Relaxed structures: P4/mmm FePd(001) on Cmcm ZrGe2(010)

2 cells of FePd(001) on 1 of ZrGe2(010), with [1-10] along [001]; the film is strained by −0.2% and −1.5% in the plane and +0.9% along its normal. The learned potential PET-MAD placed the film on the substrate, for up to three pairs of terminations. DFT then relaxed up to 6 Å on each side of the interface, with the rest of the substrate held and the rest of the film rigid, and the same atoms of each slab alone.

The interface (8 Fe, 8 Ge, 8 Pd and 4 Zr atoms), relaxed in r2SCAN+rVV10:
28
Lattice="3.7623 0 0 0 3.81 0 0 0 43.2" pbc="T T F"
Ge 2.821 1.904 7.49
Zr 0.938 3.809 8.168
Ge 2.824 0 10.331
Ge 0.943 1.905 10.316
Zr 2.822 1.905 12.524
Ge 0.941 0 13.249
Ge 2.822 0 14.997
Zr 0.941 1.905 15.722
Ge 0.94 0.002 17.911
Ge 2.821 1.907 17.916
Zr 2.821 0.003 20.073
Ge 0.94 1.908 20.924
Fe 0.939 0.004 22.588
Fe 2.82 1.909 22.593
Pd 2.82 0.004 24.462
Pd 0.939 1.909 24.46
Fe 0.939 0.004 26.328
Fe 2.82 1.909 26.329
Pd 2.82 0.004 28.216
Pd 0.939 1.909 28.216
Fe 0.939 0.004 30.094
Fe 2.82 1.909 30.094
Pd 2.82 0.004 31.971
Pd 0.939 1.909 31.971
Fe 0.939 0.004 33.849
Fe 2.82 1.909 33.849
Pd 2.82 0.004 35.727
Pd 0.939 1.909 35.727

The slab of Cmcm ZrGe2(010) alone (8 Ge and 4 Zr atoms), relaxed in r2SCAN+rVV10:
12
Lattice="3.7623 0 0 0 3.81 0 0 0 26.88" pbc="T T F"
Ge 2.821 1.904 6.78
Zr 0.938 3.809 7.458
Ge 2.824 0 9.621
Ge 0.943 1.905 9.606
Zr 2.822 1.905 11.814
Ge 0.941 0 12.539
Ge 2.822 0 14.287
Zr 0.941 1.905 15.012
Ge 0.941 0 17.203
Ge 2.822 1.905 17.213
Zr 2.821 0 19.392
Ge 0.94 1.905 19.982

The strained slab of P4/mmm FePd(001) alone (8 Fe and 8 Pd atoms), relaxed in r2SCAN+rVV10:
16
Lattice="3.7623 0 0 0 3.81 0 0 0 26.88" pbc="T T F"
Fe 0.939 0.005 6.869
Fe 2.82 1.91 6.869
Pd 2.82 0.005 8.726
Pd 0.939 1.91 8.726
Fe 0.939 0.005 10.616
Fe 2.82 1.91 10.616
Pd 2.82 0.005 12.501
Pd 0.939 1.91 12.501
Fe 0.939 0.005 14.379
Fe 2.82 1.91 14.379
Pd 2.82 0.005 16.257
Pd 0.939 1.91 16.257
Fe 0.939 0.005 18.135
Fe 2.82 1.91 18.135
Pd 2.82 0.005 20.013
Pd 0.939 1.91 20.013

The interface (8 Fe, 8 Ge, 8 Pd and 4 Zr atoms), relaxed in r2SCAN+rVV10:
28
Lattice="3.7623 0 0 0 3.81 0 0 0 40.96" pbc="T T F"
Ge 0.941 1.902 6.706
Zr 2.82 3.808 6.802
Ge 2.82 1.903 8.828
Zr 0.94 3.807 9.631
Ge 2.822 0 11.793
Ge 0.941 1.905 11.783
Zr 2.822 1.905 13.972
Ge 0.941 0 14.697
Ge 2.821 0.004 16.422
Zr 0.939 1.909 17.146
Ge 0.936 0.006 19.36
Ge 2.817 1.911 19.361
Fe 2.815 0.006 21.121
Fe 0.933 1.911 21.202
Pd 0.933 0.006 23.028
Pd 2.814 1.911 23.03
Fe 2.813 0.006 24.897
Fe 0.932 1.911 24.905
Pd 0.932 0.006 26.782
Pd 2.813 1.911 26.782
Fe 2.813 0.006 28.66
Fe 0.932 1.911 28.66
Pd 0.932 0.006 30.538
Pd 2.813 1.911 30.538
Fe 2.813 0.006 32.416
Fe 0.932 1.911 32.416
Pd 0.932 0.006 34.294
Pd 2.813 1.911 34.294

The interface (8 Fe, 8 Ge, 8 Pd and 4 Zr atoms), relaxed in r2SCAN+rVV10:
28
Lattice="3.7623 0 0 0 3.81 0 0 0 43.2" pbc="T T F"
Ge 2.824 0.004 7.496
Ge 0.939 1.903 7.471
Zr 2.82 1.9 9.783
Ge 0.939 3.805 10.272
Ge 2.822 0 12.125
Zr 0.941 1.905 12.85
Ge 0.941 0 15.028
Ge 2.822 1.905 15.039
Zr 2.822 3.808 17.224
Ge 0.941 1.903 18.14
Zr 0.944 3.806 20.251
Ge 2.825 1.9 20.765
Fe 2.826 3.805 22.531
Fe 0.944 1.899 22.56
Pd 2.825 1.899 24.435
Pd 0.944 3.804 24.405
Fe 0.944 1.899 26.31
Fe 2.825 3.804 26.305
Pd 2.825 1.899 28.192
Pd 0.944 3.804 28.192
Fe 0.944 1.899 30.07
Fe 2.825 3.804 30.07
Pd 2.825 1.899 31.948
Pd 0.944 3.804 31.948
Fe 0.944 1.899 33.826
Fe 2.825 3.804 33.826
Pd 2.825 1.899 35.704
Pd 0.944 3.804 35.704

The slab of Cmcm ZrGe2(010) alone (8 Ge and 4 Zr atoms), relaxed in r2SCAN+rVV10:
12
Lattice="3.7623 0 0 0 3.81 0 0 0 25.92" pbc="T T F"
Ge 0.939 1.903 6.627
Ge 2.824 0.004 6.651
Zr 2.82 1.9 8.939
Ge 0.939 3.805 9.428
Ge 2.822 0 11.28
Zr 0.941 1.905 12.005
Ge 0.941 0 14.184
Ge 2.822 1.905 14.194
Zr 2.822 0 16.379
Ge 0.941 1.905 17.207
Zr 0.945 0 19.278
Ge 2.826 1.905 19.367
